Relaxed structures from a DFT study of the reaction Mg* + TaCl5(g) → [1 Ta in Mg's place, with 3 Cl adsorbed]* + MgCl2(g) at a top Mg atom (originally bonded to 5 O) on bare MgO(100)

They can include metastable forms and reference structures, such as a clean host or a free molecule. Learned potentials proposed many of the starting structures, and made any amorphous part.

A slab (Cl3Mg47O48Ta), relaxed in r2SCAN+rVV10 with the first 32 atoms held:
99
Lattice="11.8655 0 0 0 11.8655 0 0 0 25" pbc="T T F"
O 1.464 1.476 6
O 4.431 1.476 6
O 7.397 1.476 6
O 10.364 1.476 6
Mg 2.948 2.96 6.04
Mg 5.915 2.96 6.04
Mg 8.881 2.96 6.04
Mg 11.847 2.96 6.04
O 1.464 4.442 6
O 4.431 4.442 6
O 7.397 4.442 6
O 10.364 4.442 6
Mg 2.948 5.926 6.04
Mg 5.915 5.926 6.04
Mg 8.881 5.926 6.04
Mg 11.847 5.926 6.04
O 1.464 7.408 6
O 4.431 7.408 6
O 7.397 7.408 6
O 10.364 7.408 6
Mg 2.948 8.892 6.04
Mg 5.915 8.892 6.04
Mg 8.881 8.892 6.04
Mg 11.847 8.892 6.04
O 1.464 10.375 6
O 4.431 10.375 6
O 7.397 10.375 6
O 10.364 10.375 6
Mg 2.948 11.859 6.04
Mg 5.915 11.859 6.04
Mg 8.881 11.859 6.04
Mg 11.847 11.859 6.04
O 2.977 2.959 8.047
O 5.92 0.002 8.128
Mg 4.365 1.477 8.114
Mg 7.417 1.45 8.08
Mg 10.381 1.464 8.097
O 8.868 2.959 8.107
O 11.819 2.959 8.098
Mg 4.364 4.442 8.114
Mg 7.417 4.468 8.081
Mg 10.381 4.454 8.096
O 5.92 5.916 8.128
O 8.872 5.927 8.119
O 11.839 5.928 8.12
Mg 1.47 7.393 8.142
Mg 4.404 7.401 8.139
Mg 7.396 7.419 8.111
Mg 10.38 7.415 8.116
O 2.947 8.892 8.128
O 5.916 8.892 8.13
O 8.876 8.892 8.12
O 11.844 8.892 8.119
Mg 1.47 10.391 8.141
Mg 4.404 10.383 8.139
Mg 7.396 10.364 8.111
Mg 10.38 10.368 8.116
O 8.872 11.857 8.118
O 11.839 11.856 8.12
O 2.955 0.003 8.16
Mg 1.503 1.511 8.165
O 5.945 2.959 8.225
Mg 1.503 4.408 8.165
O 2.954 5.915 8.16
Mg 11.797 2.959 10.144
O 1.377 1.51 10.211
O 4.632 1.539 10.189
O 7.379 1.542 10.181
O 10.319 1.468 10.216
Mg 8.959 2.959 10.17
O 1.377 4.409 10.212
O 4.632 4.378 10.189
O 7.379 4.377 10.181
O 10.319 4.45 10.216
Mg 11.846 5.923 10.216
Mg 5.911 6.027 10.2
Mg 8.92 5.96 10.189
O 1.445 7.417 10.241
O 4.433 7.405 10.243
O 7.407 7.395 10.239
O 10.357 7.412 10.232
Mg 2.931 8.892 10.224
Mg 5.897 8.892 10.215
Mg 8.893 8.892 10.206
Mg 11.853 8.892 10.215
O 1.445 10.367 10.24
O 4.433 10.379 10.243
O 7.408 10.389 10.239
O 10.358 10.371 10.231
Mg 5.911 11.757 10.2
Mg 8.92 11.824 10.189
Mg 11.846 11.862 10.215
Ta 5.904 2.959 10.389
Mg 2.87 5.933 10.437
Mg 2.87 11.852 10.437
Mg 2.569 2.96 11.109
Cl 2.98 1.015 12.668
Cl 6.113 2.957 12.706
Cl 2.983 4.903 12.668

A slab (Cl3Mg47O48Ta), relaxed in r2SCAN+rVV10 with the first 32 atoms held:
99
Lattice="11.8655 0 0 0 11.8655 0 0 0 25" pbc="T T F"
O 1.464 1.476 6
O 4.431 1.476 6
O 7.397 1.476 6
O 10.364 1.476 6
Mg 2.948 2.96 6.04
Mg 5.915 2.96 6.04
Mg 8.881 2.96 6.04
Mg 11.847 2.96 6.04
O 1.464 4.442 6
O 4.431 4.442 6
O 7.397 4.442 6
O 10.364 4.442 6
Mg 2.948 5.926 6.04
Mg 5.915 5.926 6.04
Mg 8.881 5.926 6.04
Mg 11.847 5.926 6.04
O 1.464 7.408 6
O 4.431 7.408 6
O 7.397 7.408 6
O 10.364 7.408 6
Mg 2.948 8.892 6.04
Mg 5.915 8.892 6.04
Mg 8.881 8.892 6.04
Mg 11.847 8.892 6.04
O 1.464 10.375 6
O 4.431 10.375 6
O 7.397 10.375 6
O 10.364 10.375 6
Mg 2.948 11.859 6.04
Mg 5.915 11.859 6.04
Mg 8.881 11.859 6.04
Mg 11.847 11.859 6.04
O 2.963 0.007 8.14
O 5.909 0.009 8.137
Mg 7.436 1.437 8.088
Mg 1.471 1.495 8.138
Mg 4.405 1.473 8.105
Mg 10.369 1.45 8.121
O 2.969 2.96 8.135
O 8.864 2.961 8.125
O 11.838 2.952 8.099
Mg 10.371 4.44 8.112
Mg 1.464 4.453 8.112
Mg 4.386 4.466 8.092
Mg 7.418 4.454 8.086
O 2.953 5.926 8.129
O 5.917 5.913 8.125
O 8.865 5.915 8.124
O 11.826 5.936 8.102
Mg 1.466 7.4 8.135
Mg 4.403 7.405 8.131
Mg 7.399 7.418 8.113
Mg 10.372 7.42 8.112
O 2.95 8.9 8.125
O 5.906 8.884 8.122
O 8.88 8.879 8.114
O 11.852 8.891 8.112
Mg 1.455 10.372 8.121
Mg 4.432 10.371 8.123
Mg 7.423 10.374 8.129
Mg 10.362 10.383 8.135
O 0 11.86 8.12
O 8.878 11.859 8.12
O 5.921 2.953 8.211
O 7.304 1.578 10.141
O 4.583 4.352 10.13
O 1.374 4.453 10.107
O 10.398 1.482 10.176
Mg 8.993 2.912 10.228
Mg 11.837 2.964 10.188
O 7.339 4.369 10.21
O 10.317 4.447 10.228
Mg 11.832 5.929 10.2
Mg 5.89 6.022 10.197
Mg 8.92 5.961 10.196
O 1.441 7.432 10.237
O 4.421 7.408 10.241
O 7.399 7.373 10.234
O 10.357 7.405 10.222
Mg 2.933 8.895 10.215
Mg 5.916 8.887 10.211
Mg 8.894 8.895 10.216
Mg 11.845 8.893 10.212
O 7.393 10.337 10.185
O 10.396 10.344 10.206
O 1.471 10.381 10.232
O 4.427 10.403 10.246
Mg 5.965 11.745 10.237
Mg 2.906 11.831 10.214
Mg 11.845 11.855 10.227
O 1.502 1.486 10.263
O 4.525 1.555 10.257
Ta 5.925 2.955 10.416
Mg 2.803 3.074 10.426
Mg 2.847 5.968 10.453
Mg 8.964 11.782 10.476
Cl 2.946 4.751 12.565
Cl 8.617 0.279 12.74
Cl 6.016 2.968 12.713

A slab (Cl3Mg47O48Ta), relaxed in r2SCAN+rVV10 with the first 32 atoms held:
99
Lattice="11.8655 0 0 0 11.8655 0 0 0 25" pbc="T T F"
O 1.464 1.476 6
O 4.431 1.476 6
O 7.397 1.476 6
O 10.364 1.476 6
Mg 2.948 2.96 6.04
Mg 5.915 2.96 6.04
Mg 8.881 2.96 6.04
Mg 11.847 2.96 6.04
O 1.464 4.442 6
O 4.431 4.442 6
O 7.397 4.442 6
O 10.364 4.442 6
Mg 2.948 5.926 6.04
Mg 5.915 5.926 6.04
Mg 8.881 5.926 6.04
Mg 11.847 5.926 6.04
O 1.464 7.408 6
O 4.431 7.408 6
O 7.397 7.408 6
O 10.364 7.408 6
Mg 2.948 8.892 6.04
Mg 5.915 8.892 6.04
Mg 8.881 8.892 6.04
Mg 11.847 8.892 6.04
O 1.464 10.375 6
O 4.431 10.375 6
O 7.397 10.375 6
O 10.364 10.375 6
Mg 2.948 11.859 6.04
Mg 5.915 11.859 6.04
Mg 8.881 11.859 6.04
Mg 11.847 11.859 6.04
O 2.962 0.007 8.13
O 5.912 0.011 8.134
Mg 7.435 1.44 8.091
Mg 1.458 1.478 8.119
Mg 4.416 1.462 8.093
Mg 10.366 1.451 8.126
O 2.965 2.956 8.133
O 8.863 2.963 8.134
O 11.847 2.959 8.109
Mg 10.37 4.44 8.12
Mg 1.461 4.466 8.126
Mg 4.394 4.478 8.091
Mg 7.413 4.457 8.094
O 2.951 5.922 8.123
O 5.918 5.908 8.133
O 8.866 5.911 8.13
O 11.831 5.926 8.113
Mg 1.468 7.405 8.133
Mg 4.406 7.413 8.125
Mg 7.396 7.416 8.119
Mg 10.373 7.418 8.116
O 2.947 8.906 8.114
O 5.914 8.892 8.11
O 8.881 8.877 8.114
O 11.847 8.892 8.107
Mg 1.456 10.365 8.117
Mg 4.433 10.369 8.119
Mg 7.423 10.373 8.127
Mg 10.36 10.38 8.134
O 8.878 11.862 8.124
O 11.862 11.857 8.115
O 5.914 2.96 8.21
O 7.289 1.588 10.144
O 4.539 4.331 10.142
O 1.503 1.472 10.239
O 10.403 1.479 10.182
O 4.509 1.552 10.229
Mg 8.994 2.908 10.24
Mg 2.834 3.01 10.24
Mg 11.847 2.958 10.202
O 1.426 4.438 10.178
O 7.318 4.366 10.231
O 10.326 4.444 10.237
Mg 11.847 5.933 10.218
Mg 5.863 6.037 10.239
Mg 8.921 5.965 10.203
O 1.433 7.439 10.206
O 4.434 7.446 10.179
O 7.4 7.372 10.238
O 10.359 7.404 10.224
Mg 2.936 8.892 10.218
Mg 5.914 8.892 10.203
Mg 8.892 8.893 10.219
Mg 11.847 8.892 10.211
O 7.395 10.338 10.181
O 10.396 10.344 10.209
O 1.471 10.38 10.225
O 4.43 10.413 10.238
Mg 5.969 11.746 10.239
Mg 2.909 11.819 10.204
Mg 11.849 11.847 10.219
Ta 5.913 2.959 10.425
Mg 2.867 6.006 10.469
Mg 8.967 11.776 10.474
Cl 8.571 0.335 12.719
Cl 5.915 2.954 12.719
Cl 3.261 5.593 12.717

A slab (Cl3Mg47O48Ta), relaxed in r2SCAN+rVV10 with the first 32 atoms held:
99
Lattice="11.8655 0 0 0 11.8655 0 0 0 25" pbc="T T F"
O 1.464 1.476 6
O 4.431 1.476 6
O 7.397 1.476 6
O 10.364 1.476 6
Mg 2.948 2.96 6.04
Mg 5.915 2.96 6.04
Mg 8.881 2.96 6.04
Mg 11.847 2.96 6.04
O 1.464 4.442 6
O 4.431 4.442 6
O 7.397 4.442 6
O 10.364 4.442 6
Mg 2.948 5.926 6.04
Mg 5.915 5.926 6.04
Mg 8.881 5.926 6.04
Mg 11.847 5.926 6.04
O 1.464 7.408 6
O 4.431 7.408 6
O 7.397 7.408 6
O 10.364 7.408 6
Mg 2.948 8.892 6.04
Mg 5.915 8.892 6.04
Mg 8.881 8.892 6.04
Mg 11.847 8.892 6.04
O 1.464 10.375 6
O 4.431 10.375 6
O 7.397 10.375 6
O 10.364 10.375 6
Mg 2.948 11.859 6.04
Mg 5.915 11.859 6.04
Mg 8.881 11.859 6.04
Mg 11.847 11.859 6.04
O 2.963 0.008 8.13
O 5.912 0.01 8.133
Mg 7.434 1.44 8.092
Mg 1.458 1.479 8.121
Mg 4.416 1.462 8.094
Mg 10.367 1.451 8.126
O 2.966 2.957 8.134
O 8.863 2.962 8.132
O 11.847 2.959 8.111
Mg 10.371 4.44 8.12
Mg 1.462 4.468 8.127
Mg 4.394 4.479 8.091
Mg 7.412 4.457 8.093
O 2.951 5.922 8.121
O 5.917 5.908 8.132
O 8.866 5.911 8.129
O 11.832 5.926 8.115
Mg 1.469 7.404 8.133
Mg 4.406 7.411 8.126
Mg 7.395 7.416 8.12
Mg 10.373 7.418 8.117
O 2.948 8.907 8.114
O 5.914 8.892 8.112
O 8.881 8.877 8.115
O 11.847 8.892 8.106
Mg 1.455 10.366 8.117
Mg 4.434 10.368 8.12
Mg 7.423 10.373 8.127
Mg 10.36 10.379 8.133
O 8.877 11.861 8.122
O 11.862 11.858 8.114
O 5.914 2.959 8.212
O 7.289 1.585 10.147
O 4.541 4.334 10.146
O 1.502 1.474 10.238
O 10.401 1.479 10.18
O 4.509 1.554 10.232
Mg 8.993 2.908 10.236
Mg 2.834 3.012 10.24
Mg 11.846 2.959 10.204
O 1.427 4.439 10.182
O 7.32 4.365 10.229
O 10.326 4.445 10.238
Mg 11.847 5.936 10.219
Mg 5.864 6.038 10.236
Mg 8.921 5.966 10.204
O 1.433 7.441 10.207
O 4.434 7.446 10.181
O 7.4 7.371 10.238
O 10.359 7.403 10.225
Mg 2.937 8.892 10.219
Mg 5.913 8.892 10.206
Mg 8.891 8.892 10.219
Mg 11.847 8.892 10.21
O 7.394 10.338 10.182
O 10.396 10.343 10.206
O 1.47 10.381 10.224
O 4.428 10.413 10.239
Mg 5.965 11.745 10.239
Mg 2.908 11.819 10.204
Mg 11.847 11.848 10.218
Ta 5.914 2.959 10.427
Mg 2.864 6.01 10.477
Mg 8.965 11.775 10.475
Cl 8.579 0.31 12.725
Cl 5.919 2.959 12.722
Cl 3.262 5.612 12.725
